Relaxed surfaces of MnAl6Si2 (P-62m)

Miller indices refer to the conventional cell with roughly a = 6.9 Å, c = 3.4 Å. A slab's termination, or an adsorbate's site, needn't be the most stable one. Unless it was free, the lattice is the bulk crystal's, which may come from another functional.

A (10-10) slab (24 Al, 4 Mn and 8 Si atoms), relaxed in RPBE:
36
Lattice="3.4385 0 0 0 6.9008 0 0 0 36.6443" pbc="T T F"
Si 1.719 0 7.299
Al 0 1.822 7.425
Al 1.719 4.452 7.837
Mn 0 3.467 9.269
Al 0 6.1 9.389
Al 1.719 1.631 9.471
Al 1.719 4.366 10.872
Si 1.719 0 11.381
Al 0 2.235 11.639
Al 0 5.606 13.146
Si 1.719 3.47 13.32
Al 1.719 0.902 13.798
Al 0 2.575 15.341
Al 1.719 5.118 15.344
Mn 0 0.01 15.351
Al 1.719 0.914 16.9
Si 1.719 3.464 17.32
Al 0 5.631 17.571
Al 0 2.181 19.073
Si 1.719 0.013 19.324
Al 1.719 4.364 19.744
Al 1.719 1.667 21.3
Mn 0 3.461 21.294
Al 0 6.026 21.303
Al 1.719 4.353 22.846
Si 1.719 0.02 23.324
Al 0 2.156 23.498
Al 0 5.685 25.005
Si 1.719 3.451 25.263
Al 1.719 0.916 25.773
Al 1.719 5.081 27.174
Al 0 2.65 27.255
Mn 0 0.017 27.376
Al 1.719 1.001 28.808
Al 0 5.273 29.219
Si 1.719 3.451 29.345

A (10-10) slab with O added as an adsorbate (48 Al, 8 Mn, 1 O and 16 Si atoms), relaxed in RPBE with the first 60 atoms held:
73
Lattice="6.8771 0 0 0 6.9008 0 0 0 36.6443" pbc="T T F"
Si 1.719 0 6.049
Si 5.158 0 6.049
Al 0 1.822 6.175
Al 3.439 1.822 6.175
Al 1.719 4.452 6.587
Al 5.158 4.452 6.587
Mn 0 3.467 8.019
Mn 3.439 3.467 8.019
Al 0 6.1 8.139
Al 3.439 6.1 8.139
Al 1.719 1.631 8.221
Al 5.158 1.631 8.221
Al 1.719 4.366 9.622
Al 5.158 4.366 9.622
Si 1.719 0 10.131
Si 5.158 0 10.131
Al 0 2.235 10.389
Al 3.439 2.235 10.389
Al 0 5.606 11.896
Al 3.439 5.606 11.896
Si 1.719 3.47 12.07
Si 5.158 3.47 12.07
Al 1.719 0.902 12.548
Al 5.158 0.902 12.548
Mn 0 0.01 14.101
Mn 3.439 0.01 14.101
Al 0 2.575 14.091
Al 3.439 2.575 14.091
Al 1.719 5.118 14.094
Al 5.158 5.118 14.094
Al 1.719 0.914 15.65
Al 5.158 0.914 15.65
Si 1.719 3.464 16.07
Si 5.158 3.464 16.07
Al 0 5.631 16.321
Al 3.439 5.631 16.321
Al 0 2.181 17.823
Al 3.439 2.181 17.823
Si 1.719 0.013 18.074
Si 5.158 0.013 18.074
Al 1.719 4.364 18.494
Al 5.158 4.364 18.494
Mn 0 3.461 20.044
Mn 3.439 3.461 20.044
Al 1.719 1.667 20.05
Al 5.158 1.667 20.05
Al 0 6.026 20.053
Al 3.439 6.026 20.053
Al 1.719 4.353 21.596
Al 5.158 4.353 21.596
Si 1.719 0.02 22.074
Si 5.158 0.02 22.074
Al 0 2.156 22.248
Al 3.439 2.156 22.248
Al 0 5.685 23.755
Al 3.439 5.685 23.755
Si 1.719 3.451 24.013
Si 5.158 3.451 24.013
Al 1.719 0.916 24.523
Al 5.158 0.916 24.523
Al 5.158 5.087 25.911
Al 3.468 2.589 26.036
Al 6.848 2.589 26.035
Mn 0.02 0.017 26.073
Mn 3.419 0.017 26.073
Al 1.719 5.077 26.09
Al 1.719 1.011 27.57
Al 5.157 0.854 27.72
Si 5.16 3.339 27.976
Si 1.715 3.577 28.202
Al 3.694 5.466 28.163
Al 6.622 5.468 28.163
O 5.158 6.381 28.992

A (10-10) slab with O added as an adsorbate (48 Al, 8 Mn, 1 O and 16 Si atoms), relaxed in RPBE with the first 60 atoms held:
73
Lattice="6.8771 0 0 0 6.9008 0 0 0 36.6443" pbc="T T F"
Si 1.719 0 6.049
Si 5.158 0 6.049
Al 0 1.822 6.175
Al 3.439 1.822 6.175
Al 1.719 4.452 6.587
Al 5.158 4.452 6.587
Mn 0 3.467 8.019
Mn 3.439 3.467 8.019
Al 0 6.1 8.139
Al 3.439 6.1 8.139
Al 1.719 1.631 8.221
Al 5.158 1.631 8.221
Al 1.719 4.366 9.622
Al 5.158 4.366 9.622
Si 1.719 0 10.131
Si 5.158 0 10.131
Al 0 2.235 10.389
Al 3.439 2.235 10.389
Al 0 5.606 11.896
Al 3.439 5.606 11.896
Si 1.719 3.47 12.07
Si 5.158 3.47 12.07
Al 1.719 0.902 12.548
Al 5.158 0.902 12.548
Mn 0 0.01 14.101
Mn 3.439 0.01 14.101
Al 0 2.575 14.091
Al 3.439 2.575 14.091
Al 1.719 5.118 14.094
Al 5.158 5.118 14.094
Al 1.719 0.914 15.65
Al 5.158 0.914 15.65
Si 1.719 3.464 16.07
Si 5.158 3.464 16.07
Al 0 5.631 16.321
Al 3.439 5.631 16.321
Al 0 2.181 17.823
Al 3.439 2.181 17.823
Si 1.719 0.013 18.074
Si 5.158 0.013 18.074
Al 1.719 4.364 18.494
Al 5.158 4.364 18.494
Mn 0 3.461 20.044
Mn 3.439 3.461 20.044
Al 1.719 1.667 20.05
Al 5.158 1.667 20.05
Al 0 6.026 20.053
Al 3.439 6.026 20.053
Al 1.719 4.353 21.596
Al 5.158 4.353 21.596
Si 1.719 0.02 22.074
Si 5.158 0.02 22.074
Al 0 2.156 22.248
Al 3.439 2.156 22.248
Al 0 5.685 23.755
Al 3.439 5.685 23.755
Si 1.719 3.451 24.013
Si 5.158 3.451 24.013
Al 1.719 0.916 24.523
Al 5.158 0.916 24.523
Al 0 2.654 25.945
Al 1.733 5.082 25.931
Al 5.144 5.082 25.931
Mn 0 0.004 26.027
Al 3.439 2.644 26.04
Mn 3.439 0.031 26.215
Al 1.655 0.983 27.651
Al 5.222 0.983 27.651
Al 0 5.23 27.964
Al 3.439 5.233 27.997
Si 1.692 3.448 28.09
Si 5.185 3.448 28.09
O 0 0.159 28.322

A (10-10) slab (48 Al, 8 Mn and 16 Si atoms), relaxed in RPBE with the first 60 atoms held:
72
Lattice="6.8771 0 0 0 6.9008 0 0 0 36.6443" pbc="T T F"
Si 1.719 0 6.049
Si 5.158 0 6.049
Al 0 1.822 6.175
Al 3.439 1.822 6.175
Al 1.719 4.452 6.587
Al 5.158 4.452 6.587
Mn 0 3.467 8.019
Mn 3.439 3.467 8.019
Al 0 6.1 8.139
Al 3.439 6.1 8.139
Al 1.719 1.631 8.221
Al 5.158 1.631 8.221
Al 1.719 4.366 9.622
Al 5.158 4.366 9.622
Si 1.719 0 10.131
Si 5.158 0 10.131
Al 0 2.235 10.389
Al 3.439 2.235 10.389
Al 0 5.606 11.896
Al 3.439 5.606 11.896
Si 1.719 3.47 12.07
Si 5.158 3.47 12.07
Al 1.719 0.902 12.548
Al 5.158 0.902 12.548
Mn 0 0.01 14.101
Mn 3.439 0.01 14.101
Al 0 2.575 14.091
Al 3.439 2.575 14.091
Al 1.719 5.118 14.094
Al 5.158 5.118 14.094
Al 1.719 0.914 15.65
Al 5.158 0.914 15.65
Si 1.719 3.464 16.07
Si 5.158 3.464 16.07
Al 0 5.631 16.321
Al 3.439 5.631 16.321
Al 0 2.181 17.823
Al 3.439 2.181 17.823
Si 1.719 0.013 18.074
Si 5.158 0.013 18.074
Al 1.719 4.364 18.494
Al 5.158 4.364 18.494
Mn 0 3.461 20.044
Mn 3.439 3.461 20.044
Al 1.719 1.667 20.05
Al 5.158 1.667 20.05
Al 0 6.026 20.053
Al 3.439 6.026 20.053
Al 1.719 4.353 21.596
Al 5.158 4.353 21.596
Si 1.719 0.02 22.074
Si 5.158 0.02 22.074
Al 0 2.156 22.248
Al 3.439 2.156 22.248
Al 0 5.685 23.755
Al 3.439 5.685 23.755
Si 1.719 3.451 24.013
Si 5.158 3.451 24.013
Al 1.719 0.916 24.523
Al 5.158 0.916 24.523
Al 1.716 5.083 25.922
Al 5.161 5.083 25.923
Al 0 2.656 25.995
Al 3.439 2.655 25.994
Mn 0 0.019 26.128
Mn 3.438 0.02 26.128
Al 1.718 1.008 27.554
Al 5.159 1.011 27.553
Al 0.003 5.252 27.964
Al 3.436 5.266 27.957
Si 1.726 3.452 28.091
Si 5.151 3.458 28.089

A (10-10) slab with CO added as an adsorbate (48 Al, 1 C, 8 Mn, 1 O and 16 Si atoms), relaxed in RPBE with the first 60 atoms held:
74
Lattice="6.8771 0 0 0 6.9008 0 0 0 36.6443" pbc="T T F"
Si 1.719 0 6.049
Si 5.158 0 6.049
Al 0 1.822 6.175
Al 3.439 1.822 6.175
Al 1.719 4.452 6.587
Al 5.158 4.452 6.587
Mn 0 3.467 8.019
Mn 3.439 3.467 8.019
Al 0 6.1 8.139
Al 3.439 6.1 8.139
Al 1.719 1.631 8.221
Al 5.158 1.631 8.221
Al 1.719 4.366 9.622
Al 5.158 4.366 9.622
Si 1.719 0 10.131
Si 5.158 0 10.131
Al 0 2.235 10.389
Al 3.439 2.235 10.389
Al 0 5.606 11.896
Al 3.439 5.606 11.896
Si 1.719 3.47 12.07
Si 5.158 3.47 12.07
Al 1.719 0.902 12.548
Al 5.158 0.902 12.548
Mn 0 0.01 14.101
Mn 3.439 0.01 14.101
Al 0 2.575 14.091
Al 3.439 2.575 14.091
Al 1.719 5.118 14.094
Al 5.158 5.118 14.094
Al 1.719 0.914 15.65
Al 5.158 0.914 15.65
Si 1.719 3.464 16.07
Si 5.158 3.464 16.07
Al 0 5.631 16.321
Al 3.439 5.631 16.321
Al 0 2.181 17.823
Al 3.439 2.181 17.823
Si 1.719 0.013 18.074
Si 5.158 0.013 18.074
Al 1.719 4.364 18.494
Al 5.158 4.364 18.494
Mn 0 3.461 20.044
Mn 3.439 3.461 20.044
Al 1.719 1.667 20.05
Al 5.158 1.667 20.05
Al 0 6.026 20.053
Al 3.439 6.026 20.053
Al 1.719 4.353 21.596
Al 5.158 4.353 21.596
Si 1.719 0.02 22.074
Si 5.158 0.02 22.074
Al 0 2.156 22.248
Al 3.439 2.156 22.248
Al 0 5.685 23.755
Al 3.439 5.685 23.755
Si 1.719 3.451 24.013
Si 5.158 3.451 24.013
Al 1.719 0.916 24.523
Al 5.158 0.916 24.523
Al 3.465 2.622 25.935
Al 1.745 5.092 25.949
Al 5.125 5.106 25.891
Al 6.868 2.669 26.019
Mn 3.438 0.029 26.097
Mn 0.024 0.039 26.209
Al 4.983 0.908 27.744
Al 1.878 1.039 27.665
Si 4.934 3.378 28.04
Al 6.781 4.938 28.001
Al 3.481 5.386 27.977
Si 1.882 3.505 28.07
C 6.801 0.124 28.168
O 0.863 0.451 29.095

A (10-10) slab with CO added as an adsorbate (48 Al, 1 C, 8 Mn, 1 O and 16 Si atoms), relaxed in RPBE with the first 60 atoms held:
74
Lattice="6.8771 0 0 0 6.9008 0 0 0 36.6443" pbc="T T F"
Si 1.719 0 6.049
Si 5.158 0 6.049
Al 0 1.822 6.175
Al 3.439 1.822 6.175
Al 1.719 4.452 6.587
Al 5.158 4.452 6.587
Mn 0 3.467 8.019
Mn 3.439 3.467 8.019
Al 0 6.1 8.139
Al 3.439 6.1 8.139
Al 1.719 1.631 8.221
Al 5.158 1.631 8.221
Al 1.719 4.366 9.622
Al 5.158 4.366 9.622
Si 1.719 0 10.131
Si 5.158 0 10.131
Al 0 2.235 10.389
Al 3.439 2.235 10.389
Al 0 5.606 11.896
Al 3.439 5.606 11.896
Si 1.719 3.47 12.07
Si 5.158 3.47 12.07
Al 1.719 0.902 12.548
Al 5.158 0.902 12.548
Mn 0 0.01 14.101
Mn 3.439 0.01 14.101
Al 0 2.575 14.091
Al 3.439 2.575 14.091
Al 1.719 5.118 14.094
Al 5.158 5.118 14.094
Al 1.719 0.914 15.65
Al 5.158 0.914 15.65
Si 1.719 3.464 16.07
Si 5.158 3.464 16.07
Al 0 5.631 16.321
Al 3.439 5.631 16.321
Al 0 2.181 17.823
Al 3.439 2.181 17.823
Si 1.719 0.013 18.074
Si 5.158 0.013 18.074
Al 1.719 4.364 18.494
Al 5.158 4.364 18.494
Mn 0 3.461 20.044
Mn 3.439 3.461 20.044
Al 1.719 1.667 20.05
Al 5.158 1.667 20.05
Al 0 6.026 20.053
Al 3.439 6.026 20.053
Al 1.719 4.353 21.596
Al 5.158 4.353 21.596
Si 1.719 0.02 22.074
Si 5.158 0.02 22.074
Al 0 2.156 22.248
Al 3.439 2.156 22.248
Al 0 5.685 23.755
Al 3.439 5.685 23.755
Si 1.719 3.451 24.013
Si 5.158 3.451 24.013
Al 1.719 0.916 24.523
Al 5.158 0.916 24.523
Al 0 2.62 25.996
Al 3.439 2.642 26.019
Al 1.669 5.083 25.953
Al 5.208 5.083 25.953
Mn 0 0.026 26.094
Mn 3.438 0.016 26.115
Al 1.718 0.987 27.588
Al 5.159 0.987 27.587
Al 3.438 5.206 27.956
Si 1.604 3.472 28.057
Si 5.273 3.472 28.057
Al 0 5.491 28.117
C 6.874 6.025 30.075
O 6.87 6.24 31.212

A (10-11) slab (96 Al, 16 Mn and 32 Si atoms), relaxed in r2SCAN with the first 56 atoms held:
144
Lattice="7.6039 0 0 3.2588 24.2038 0 0 0 25.964" pbc="T T F"
Si 5.159 2.56 10.782
Si 2.175 8.606 10.782
Si 6.788 14.662 10.782
Si 3.804 20.708 10.782
Al 3.224 0.656 11.283
Mn 1.359 4.437 11.284
Al 7.841 6.704 11.282
Mn 5.976 10.498 11.287
Al 4.853 12.758 11.283
Mn 2.988 16.539 11.284
Al 9.471 18.805 11.282
Mn 7.605 22.6 11.287
Si 0.542 0.273 11.786
Si 5.162 6.329 11.789
Si 2.172 12.375 11.786
Si 6.791 18.431 11.789
Al 6.611 4.245 12.016
Al 3.623 10.299 12.017
Al 8.24 16.347 12.016
Al 5.253 22.401 12.017
Al 3.596 4.132 12.412
Al 8.213 10.2 12.416
Al 5.226 16.234 12.412
Al 9.842 22.302 12.416
Al 1.31 2.481 12.79
Al 5.931 8.54 12.795
Al 2.939 14.583 12.79
Al 7.561 20.642 12.795
Al 6.211 1.675 13.169
Al 3.225 7.729 13.171
Al 7.84 13.777 13.169
Al 4.854 19.831 13.171
Al 1.315 5.384 13.567
Al 5.926 11.443 13.567
Al 2.944 17.485 13.567
Al 7.556 23.545 13.567
Si 3.53 1.756 13.796
Si 8.149 7.801 13.797
Si 5.159 13.858 13.796
Si 9.778 19.903 13.797
Mn 7.334 3.633 14.298
Al 6.212 5.899 14.297
Mn 4.346 9.694 14.301
Al 3.224 11.953 14.297
Mn 8.963 15.734 14.298
Al 7.841 18.001 14.297
Mn 5.976 21.795 14.301
Al 4.853 24.055 14.297
Si 3.532 5.525 14.804
Si 8.146 11.571 14.801
Si 5.162 17.627 14.804
Si 9.776 23.673 14.801
Al 4.981 3.441 15.031
Al 1.994 9.495 15.032
Al 6.611 15.543 15.031
Al 3.623 21.597 15.032
Al 1.59 3.156 7.319
Al 6.165 9.221 7.338
Al 3.22 15.258 7.319
Al 7.794 21.323 7.338
Si 6.667 3.38 7.625
Si 8.296 15.482 7.625
Al 7.54 1.019 7.688
Al 4.564 7.052 7.724
Si 3.642 9.393 7.71
Al 9.17 13.121 7.688
Al 6.193 19.153 7.724
Si 5.271 21.495 7.71
Mn 2.974 5.158 8.133
Mn 7.538 11.257 8.122
Mn 4.603 17.26 8.133
Mn 9.168 23.359 8.122
Al 4.972 1.586 8.378
Al 1.972 7.566 8.386
Al 6.601 13.688 8.378
Al 3.602 19.668 8.386
Si 2.188 1.088 8.795
Si 6.829 7.158 8.807
Si 3.818 13.19 8.795
Si 8.458 19.26 8.807
Al 8.16 5.049 9.017
Al 5.138 11.089 9.048
Al 9.789 17.15 9.017
Al 6.767 23.191 9.048
Al 5.302 4.873 9.247
Al 6.931 16.975 9.247
Al 2.274 10.975 9.252
Al 3.903 23.077 9.252
Al 7.553 9.339 9.845
Al 9.182 21.44 9.845
Al 2.926 3.248 9.854
Al 4.555 15.35 9.854
Al 7.796 2.538 10.07
Al 4.845 8.57 10.105
Al 9.426 14.64 10.07
Al 6.474 20.672 10.105
Al 5.932 0.119 10.564
Al 2.956 6.154 10.567
Al 7.562 12.221 10.564
Al 4.586 18.256 10.567
Al 1.992 3.379 15.403
Al 6.604 9.45 15.406
Al 3.622 15.481 15.403
Al 8.234 21.552 15.406
Al 7.429 1.641 15.713
Al 4.44 7.7 15.706
Al 9.058 13.742 15.713
Al 6.07 19.802 15.706
Al 4.652 0.838 16.248
Al 1.681 6.884 16.249
Al 6.281 12.94 16.248
Al 3.311 18.986 16.249
Al 7.415 4.629 16.499
Al 4.422 10.686 16.503
Al 9.045 16.731 16.499
Al 6.051 22.788 16.503
Si 6.642 7.016 16.828
Si 8.271 19.118 16.828
Si 2.011 0.961 16.862
Si 3.641 13.063 16.862
Mn 5.914 2.78 17.292
Mn 2.934 8.836 17.3
Mn 7.543 14.882 17.292
Mn 4.563 20.938 17.3
Al 3.548 2.833 17.665
Al 8.17 8.881 17.665
Al 5.177 14.934 17.665
Al 9.8 20.983 17.665
Si 2.006 4.728 17.793
Si 6.629 10.781 17.785
Si 3.635 16.83 17.793
Si 8.259 22.882 17.785
Al 5.263 4.976 18.06
Al 2.273 11.028 18.069
Al 6.892 17.078 18.06
Al 3.902 23.13 18.069
Al 0.596 2.685 18.231
Al 5.233 8.721 18.218
Al 2.225 14.787 18.231
Al 6.862 20.823 18.218
Al 6.365 0.701 18.387
Al 3.387 6.746 18.382
Al 7.995 12.803 18.387
Al 5.017 18.848 18.382

A (11-21) slab (120 Al, 20 Mn and 40 Si atoms), relaxed in r2SCAN with the first 52 atoms held:
180
Lattice="9.7462 0 0 0 23.3856 0 0 0 25.2358" pbc="T T F"
Al 2.191 0.001 10.757
Mn 4.662 0.005 10.793
Al 7.064 5.845 10.757
Mn 9.535 5.841 10.793
Al 2.191 11.694 10.757
Mn 4.662 11.698 10.793
Al 7.064 17.538 10.757
Mn 9.535 17.534 10.793
Si 8.262 1.948 12.008
Si 3.389 3.898 12.008
Si 3.392 7.8 12.011
Si 8.265 9.74 12.011
Si 8.262 13.641 12.008
Si 3.389 15.591 12.008
Si 3.392 19.492 12.011
Si 8.265 21.432 12.011
Al 1.244 2.188 12.312
Al 6.117 3.659 12.312
Al 6.118 8.031 12.313
Al 1.245 9.508 12.313
Al 1.244 13.881 12.312
Al 6.117 15.351 12.312
Al 6.118 19.724 12.313
Al 1.245 21.201 12.313
Al 6.408 0.009 12.616
Al 3.988 1.506 12.634
Al 8.861 4.34 12.634
Al 1.534 5.837 12.616
Al 8.865 7.344 12.638
Al 3.992 10.195 12.638
Al 6.408 11.702 12.616
Al 3.988 13.199 12.634
Al 8.861 16.033 12.634
Al 1.534 17.53 12.616
Al 8.865 19.037 12.638
Al 3.992 21.887 12.638
Mn 2.12 0.005 13.227
Al 9.395 0.001 13.192
Al 4.522 5.845 13.192
Mn 6.993 5.841 13.227
Mn 2.12 11.698 13.227
Al 9.395 11.694 13.192
Al 4.522 17.538 13.192
Mn 6.993 17.534 13.227
Si 5.72 1.948 14.443
Si 0.847 3.898 14.443
Si 0.849 7.8 14.445
Si 5.722 9.74 14.445
Si 5.72 13.641 14.443
Si 0.847 15.591 14.443
Si 0.849 19.492 14.445
Si 5.722 21.432 14.445
Si 3.722 2.246 7.043
Si 8.595 3.6 7.043
Si 3.722 13.939 7.043
Si 8.595 15.293 7.043
Al 1.793 0.753 7.358
Al 6.666 5.093 7.358
Al 1.793 12.446 7.358
Al 6.666 16.786 7.358
Al 0.955 8.092 7.485
Al 5.828 9.447 7.485
Al 0.955 19.785 7.485
Al 5.828 21.14 7.485
Al 6.392 2.236 7.62
Al 1.519 3.61 7.62
Al 6.392 13.929 7.62
Al 1.519 15.303 7.62
Al 8.927 1.191 7.656
Al 4.054 4.656 7.656
Si 7.441 7.499 7.692
Si 2.568 10.041 7.692
Al 8.927 12.883 7.656
Al 4.054 16.349 7.656
Si 7.441 19.191 7.692
Si 2.568 21.733 7.692
Al 3.742 7.68 7.769
Al 8.615 9.859 7.769
Al 3.742 19.373 7.769
Al 8.615 21.552 7.769
Al 4.464 0.092 8.284
Al 9.337 5.754 8.284
Al 4.464 11.785 8.284
Al 9.337 17.447 8.284
Mn 2.065 5.956 8.366
Mn 6.938 11.583 8.366
Mn 2.065 17.649 8.366
Mn 6.938 23.275 8.366
Si 5.795 7.715 9.535
Si 0.922 9.824 9.535
Si 5.795 19.408 9.535
Si 0.922 21.517 9.535
Si 0.92 1.9 9.606
Si 5.793 3.946 9.606
Si 0.92 13.593 9.606
Si 5.793 15.639 9.606
Al 3.72 2.206 9.779
Al 8.593 3.64 9.779
Al 3.72 13.899 9.78
Al 8.593 15.333 9.78
Al 8.67 8.014 9.968
Al 3.797 9.526 9.968
Al 8.67 19.706 9.968
Al 3.797 21.218 9.968
Al 3.983 5.933 10.096
Al 8.856 11.606 10.096
Al 3.983 17.626 10.096
Al 8.856 23.299 10.096
Al 6.466 1.524 10.248
Al 1.593 4.322 10.248
Al 6.466 13.217 10.248
Al 1.593 16.015 10.248
Al 1.583 7.431 10.273
Al 6.456 10.109 10.272
Al 1.583 19.123 10.272
Al 6.456 21.801 10.273
Al 3.859 0.008 15.007
Al 8.487 2.242 14.962
Al 3.614 3.604 14.962
Al 8.732 5.838 15.007
Al 3.624 8.089 14.956
Al 8.497 9.45 14.956
Al 3.859 11.701 15.007
Al 8.487 13.935 14.962
Al 3.614 15.297 14.962
Al 8.732 17.531 15.007
Al 3.624 19.782 14.956
Al 8.497 21.143 14.956
Al 1.504 1.512 15.088
Al 6.377 4.334 15.088
Al 6.379 7.355 15.086
Al 1.506 10.185 15.086
Al 1.504 13.205 15.088
Al 6.377 16.027 15.088
Al 6.379 19.047 15.086
Al 1.506 21.877 15.086
Al 6.936 -0.002 15.448
Al 2.063 5.848 15.448
Al 6.936 11.691 15.448
Al 2.063 17.541 15.448
Mn 9.348 -0.001 15.86
Mn 4.475 5.847 15.86
Mn 9.348 11.692 15.86
Mn 4.475 17.54 15.86
Si 3.381 1.794 16.913
Si 8.254 4.052 16.913
Si 8.257 7.626 16.911
Si 3.384 9.914 16.911
Si 3.381 13.487 16.913
Si 8.254 15.745 16.913
Si 8.257 19.318 16.911
Si 3.384 21.606 16.911
Al 1.615 -0.001 17.37
Al 6.488 5.848 17.37
Al 1.615 11.691 17.37
Al 6.488 17.541 17.37
Al 5.072 0.009 17.486
Al 0.199 5.837 17.486
Al 5.072 11.702 17.486
Al 0.199 17.53 17.486
Al 9.308 1.871 17.624
Al 4.435 3.976 17.624
Al 4.434 7.722 17.622
Al 9.307 9.817 17.622
Al 9.309 13.563 17.624
Al 4.435 15.669 17.624
Al 4.434 19.415 17.622
Al 9.307 21.51 17.622
Al 6.583 2.406 18.016
Al 1.71 3.44 18.016
Mn 2.694 5.85 17.981
Al 1.71 8.256 17.98
Al 6.583 9.283 17.979
Mn 7.567 11.689 17.981
Al 6.583 14.099 18.016
Al 1.71 15.133 18.016
Mn 2.694 17.543 17.981
Al 1.71 19.949 17.979
Al 6.583 20.976 17.98
Mn 7.567 23.382 17.981

A (20-21) slab (120 Al, 20 Mn and 40 Si atoms), relaxed in r2SCAN with the first 80 atoms held:
180
Lattice="9.7462 0 0 0.4236 25.3317 0 0 0 26.6409" pbc="T T F"
Mn 9.535 3.521 11.071
Al 1.661 5.135 11.104
Al 8.66 5.893 11.069
Mn 7.205 9.863 11.075
Al 9.073 11.477 11.104
Al 6.329 12.23 11.069
Mn 4.874 16.187 11.071
Al 6.746 17.801 11.104
Al 3.999 18.559 11.069
Mn 2.543 22.529 11.075
Al 4.412 24.143 11.104
Al 1.667 24.896 11.069
Si 3.389 1.26 11.446
Si 1.061 7.587 11.446
Si 8.474 13.926 11.446
Si 6.146 20.253 11.446
Al 6.117 0.922 11.634
Al 3.787 7.257 11.637
Al 1.456 13.588 11.634
Al 8.872 19.923 11.637
Al 8.861 1.427 12.193
Al 6.534 7.766 12.2
Al 4.2 14.093 12.193
Al 1.873 20.432 12.2
Al 1.534 2.816 12.752
Al 8.95 9.166 12.759
Al 6.619 15.482 12.752
Al 4.289 21.832 12.759
Si 3.392 4.861 12.948
Si 1.059 11.19 12.944
Si 8.476 17.526 12.948
Si 6.144 23.855 12.944
Al 4.522 2.602 13.286
Mn 6.993 2.585 13.318
Al 6.118 4.958 13.316
Al 2.191 8.938 13.288
Mn 4.662 8.928 13.322
Al 3.786 11.294 13.316
Mn 2.332 15.251 13.318
Al 9.607 15.268 13.286
Al 1.457 17.624 13.316
Al 7.276 21.604 13.288
Mn 9.747 21.593 13.322
Al 8.871 23.96 13.316
Al 8.865 4.199 13.352
Al 6.53 10.542 13.351
Al 4.204 16.865 13.352
Al 1.869 23.207 13.351
Si 0.847 0.324 13.693
Si 8.265 6.652 13.693
Si 5.932 12.99 13.693
Si 3.603 19.317 13.693
Al 1.245 6.322 13.884
Al 8.659 12.652 13.882
Al 6.33 18.988 13.884
Al 3.998 25.318 13.882
Al 6.319 0.492 14.44
Al 3.992 6.831 14.447
Al 1.657 13.157 14.44
Al 9.077 19.497 14.447
Al 8.738 1.881 14.999
Al 6.408 8.23 15.006
Al 4.077 14.547 14.999
Al 1.746 20.896 15.006
Si 0.849 3.925 15.195
Si 8.262 10.254 15.191
Si 5.934 16.591 15.195
Si 3.601 22.92 15.191
Al 1.98 1.667 15.534
Al 9.395 8.002 15.535
Al 7.064 14.333 15.534
Al 4.734 20.668 15.535
Mn 4.45 1.649 15.565
Al 3.575 4.022 15.563
Mn 2.12 7.992 15.569
Al 1.244 10.358 15.564
Mn 9.535 14.315 15.565
Al 8.66 16.688 15.563
Mn 7.205 20.658 15.569
Al 6.329 23.024 15.564
Al 2.113 2.195 7.355
Al 9.334 8.621 7.412
Al 7.198 14.861 7.355
Al 4.673 21.287 7.412
Al 1.985 9.483 7.895
Al 7.07 22.149 7.895
Si 0.921 0.317 8.395
Si 8.172 6.69 8.417
Si 6.006 12.983 8.395
Si 3.511 19.356 8.417
Mn 2.073 4.419 8.533
Mn 7.158 17.085 8.533
Al 4.161 3.156 8.661
Mn 9.745 10.701 8.732
Al 9.246 15.822 8.661
Mn 5.084 23.367 8.732
Al 3.835 0.491 8.828
Al 9.375 4.55 8.838
Al 1.366 6.888 8.755
Al 8.92 13.157 8.828
Al 4.714 17.216 8.838
Al 6.451 19.554 8.755
Al 7.26 10.857 8.856
Al 2.599 23.522 8.856
Al 1.827 12.297 9.03
Al 6.911 24.963 9.03
Si 3.758 8.367 9.135
Si 8.843 21.033 9.135
Si 6.229 2.041 9.155
Si 1.568 14.707 9.155
Al 3.911 5.847 9.368
Al 8.996 18.512 9.368
Al 8.769 1.628 9.473
Al 6.333 8.06 9.513
Al 4.108 14.294 9.473
Al 1.671 20.726 9.513
Al 1.628 2.284 9.983
Al 8.974 8.596 10.03
Al 6.713 14.95 9.983
Al 4.313 21.262 10.03
Al 1.847 9.98 10.571
Al 6.932 22.646 10.571
Si 5.951 5.758 10.785
Si 3.585 12.065 10.8
Si 1.289 18.424 10.785
Si 8.67 24.731 10.8
Al 7.056 3.498 11.032
Al 4.743 9.829 11.037
Al 2.395 16.163 11.032
Al 9.828 22.495 11.037
Al 6.349 3.231 15.604
Al 4.014 9.565 15.613
Al 1.688 15.897 15.604
Al 9.099 22.231 15.613
Si 5.756 5.673 15.842
Si 3.44 12.007 15.848
Si 1.094 18.339 15.842
Si 8.524 24.673 15.848
Al 6.131 11.519 16.089
Al 1.469 24.185 16.089
Al 1.634 5.867 16.604
Al 9.021 12.182 16.621
Al 6.719 18.533 16.604
Al 4.36 24.847 16.621
Al 6.268 0.811 17.146
Al 1.606 13.477 17.146
Al 3.988 7.14 17.153
Al 9.073 19.805 17.153
Al 7.224 7.081 17.283
Al 2.562 19.747 17.283
Si 7.987 2.661 17.456
Al 8.927 4.869 17.518
Si 5.696 9.09 17.532
Si 3.326 15.327 17.456
Al 4.266 17.535 17.518
Si 1.035 21.756 17.532
Al 9.324 0.639 17.596
Al 4.663 13.304 17.596
Al 3.783 2.394 17.785
Al 1.58 8.885 17.779
Al 8.868 15.059 17.785
Al 6.665 21.551 17.779
Mn 2.008 0.62 17.906
Al 1.022 2.972 17.883
Al 8.471 9.512 17.862
Mn 7.093 13.286 17.906
Al 6.107 15.638 17.883
Al 3.809 22.178 17.862
Mn 9.574 7.167 18.042
Mn 4.913 19.833 18.042
Si 3.425 4.86 18.187
Si 8.51 17.526 18.187
Si 1.09 11.262 18.269
Si 6.175 23.927 18.269
Al 6.318 11.087 18.78
Al 1.656 23.753 18.78
Al 1.218 5.406 19.196
Al 6.302 18.072 19.196
Al 8.708 11.968 19.256
Al 4.047 24.634 19.256
